Relaxed structures: I4/mmm In(101) on Pmmn Cu3Sn(021)

10 cells of In(101) on 2 of Cu3Sn(021), with [15-1] along [100]; the film is strained by +2.3% and −3.7% in the plane and +1.5% along its normal. The learned potential PET-MAD placed the film on the substrate, for up to three pairs of terminations. DFT then relaxed up to 6 Å on each side of the interface, with the rest of the substrate held and the rest of the film rigid, and the same atoms of each slab alone.

The interface (Cu60In50Sn20), relaxed in r2SCAN+rVV10:
130
Lattice="-8.5639 0 0 -4.282 -10.9685 0 0 0 38.4" pbc="T T F"
Sn -8.569 -6.147 7.554
Sn -4.287 -6.147 7.554
Cu -8.569 -0.505 7.815
Cu -4.287 -0.505 7.815
Cu -8.567 -8.834 7.892
Cu -4.285 -8.834 7.892
Cu -8.567 -3.425 7.899
Cu -4.285 -3.425 7.899
Sn -6.428 -1.969 8.118
Sn -2.146 -1.969 8.118
Cu -10.708 -10.151 8.396
Cu -6.426 -10.151 8.396
Cu -10.708 -7.588 8.448
Cu -6.426 -7.588 8.448
Cu -6.426 -4.698 8.415
Cu -2.143 -4.698 8.415
Cu -8.565 -4.697 9.982
Cu -4.283 -4.697 9.982
Cu -8.567 -2.034 10.047
Cu -4.285 -2.034 10.047
Sn -8.566 -10.236 10.093
Sn -4.284 -10.236 10.093
Cu -8.566 -7.472 10.061
Cu -4.284 -7.472 10.061
Sn -10.705 -6.08 10.739
Sn -6.423 -6.08 10.739
Cu -6.425 -3.312 10.658
Cu -2.143 -3.312 10.658
Cu -10.707 -8.778 10.777
Cu -6.425 -8.778 10.777
Cu -6.425 -0.804 10.777
Cu -2.143 -0.804 10.777
Cu -8.565 -8.732 12.302
Cu -4.283 -8.732 12.302
Sn -8.564 -3.419 12.348
Sn -4.282 -3.419 12.348
Cu -8.564 -0.696 12.343
Cu -4.282 -0.696 12.343
Cu -8.564 -6.167 12.367
Cu -4.282 -6.167 12.367
Sn -10.714 -10.231 13.059
Sn -6.421 -10.224 13.06
Cu -10.702 -7.46 13.072
Cu -6.424 -7.459 13.071
Cu -6.425 -1.975 13.072
Cu -2.131 -1.981 13.065
Cu -6.433 -4.87 13.169
Cu -2.132 -4.874 13.176
Cu -8.556 -1.905 14.638
Cu -4.276 -1.915 14.595
Cu -8.575 -10.307 14.68
Cu -4.28 -10.324 14.725
Sn -8.562 -7.532 14.732
Sn -4.293 -7.546 14.724
Cu -8.571 -4.815 14.733
Cu -4.283 -4.802 14.681
Cu -10.714 -6.108 15.409
Cu -6.429 -6.08 15.396
Cu -6.428 -0.641 15.389
Cu -2.134 -0.639 15.354
Cu -6.443 -9.069 15.531
Cu -10.705 -9.023 15.51
Sn -6.426 -3.357 15.457
Sn -2.128 -3.351 15.462
Cu -4.294 -5.997 16.933
Cu -8.569 -8.98 17.027
Cu -4.289 -9.046 16.996
Cu -8.599 -6.026 17.011
Sn -4.248 -0.725 17.024
Cu -4.295 -3.489 17.125
Cu -8.57 -3.482 17.223
Sn -8.595 -0.746 17.162
Cu -10.685 -10.288 17.688
Sn -6.393 -7.492 17.738
Cu -6.458 -4.763 17.742
Cu -2.171 -4.807 17.683
Cu -6.441 -10.277 17.808
Sn -10.768 -7.531 17.84
Cu -6.388 -2.075 17.871
Cu -2.194 -2.215 17.963
In -4.522 -5.143 19.556
In -8.568 -9.671 19.737
In -8.338 -6.271 19.756
In -4.46 -2.027 19.937
In -7.377 -3.333 19.969
In -5.279 -8.741 20.129
In -1.792 -3.858 20.174
In -1.576 -0.737 20.176
In -7.105 -0.053 20.178
In -11.236 -7.33 20.713
In -7.673 -8.027 22.389
In -7.139 -4.764 22.679
In -4.137 -3.607 22.677
In -3.708 -0.318 22.669
In -10.514 -9.308 22.83
In -6.684 -1.57 22.807
In -5.022 -10.061 22.922
In -4.754 -6.735 22.866
In -10.068 -5.688 22.938
In -1.126 -2.414 22.867
In -9.902 -10.822 25.489
In -6.905 -9.725 25.489
In -3.907 -8.628 25.489
In -9.474 -7.531 25.489
In -6.477 -6.434 25.489
In -3.479 -5.337 25.489
In -9.046 -4.241 25.489
In -6.048 -3.144 25.489
In -3.051 -2.047 25.489
In -8.618 -0.95 25.489
In -11.782 -10.398 28.152
In -8.784 -9.301 28.152
In -5.787 -8.204 28.152
In -2.79 -7.107 28.152
In -8.356 -6.01 28.152
In -5.359 -4.913 28.152
In -2.361 -3.817 28.152
In -7.928 -2.72 28.152
In -4.931 -1.623 28.152
In -1.933 -0.526 28.152
In -5.08 -9.965 30.87
In -10.647 -8.868 30.87
In -7.649 -7.771 30.87
In -4.652 -6.675 30.87
In -10.219 -5.578 30.87
In -7.221 -4.481 30.87
In -4.224 -3.384 30.87
In -1.226 -2.287 30.87
In -6.793 -1.19 30.87
In -3.796 -0.094 30.87

The strained slab of I4/mmm In(101) alone (In50), relaxed in r2SCAN+rVV10:
50
Lattice="-8.5639 0 0 -4.282 -10.9685 0 0 0 24" pbc="T T F"
In -11.756 -10.4 6.602
In -8.759 -9.304 6.601
In -5.764 -8.207 6.601
In -11.331 -7.111 6.605
In -8.338 -6.012 6.602
In -5.34 -4.918 6.603
In -2.342 -3.82 6.602
In -7.907 -2.722 6.603
In -4.908 -1.627 6.601
In -1.909 -0.529 6.601
In -5.101 -9.929 9.271
In -10.668 -8.834 9.272
In -7.673 -7.736 9.27
In -4.676 -6.639 9.272
In -10.244 -5.542 9.273
In -7.246 -4.446 9.272
In -4.248 -3.348 9.272
In -1.249 -2.251 9.271
In -6.815 -1.155 9.271
In -3.816 -0.058 9.271
In -9.977 -10.613 12.005
In -6.98 -9.516 12.005
In -3.982 -8.419 12.005
In -9.549 -7.322 12.005
In -6.551 -6.225 12.005
In -3.554 -5.128 12.005
In -9.121 -4.032 12.005
In -6.123 -2.935 12.005
In -3.126 -1.838 12.005
In -8.692 -0.741 12.005
In -11.857 -10.188 14.667
In -8.859 -9.092 14.667
In -5.862 -7.995 14.667
In -2.865 -6.898 14.667
In -8.431 -5.801 14.667
In -5.434 -4.704 14.667
In -2.436 -3.607 14.667
In -8.003 -2.511 14.667
In -5.005 -1.414 14.667
In -2.008 -0.317 14.667
In -8.152 -10.853 17.385
In -5.155 -9.756 17.385
In -10.722 -8.659 17.385
In -7.724 -7.562 17.385
In -4.727 -6.465 17.385
In -10.293 -5.369 17.385
In -7.296 -4.272 17.385
In -4.299 -3.175 17.385
In -1.301 -2.078 17.385
In -6.868 -0.981 17.385
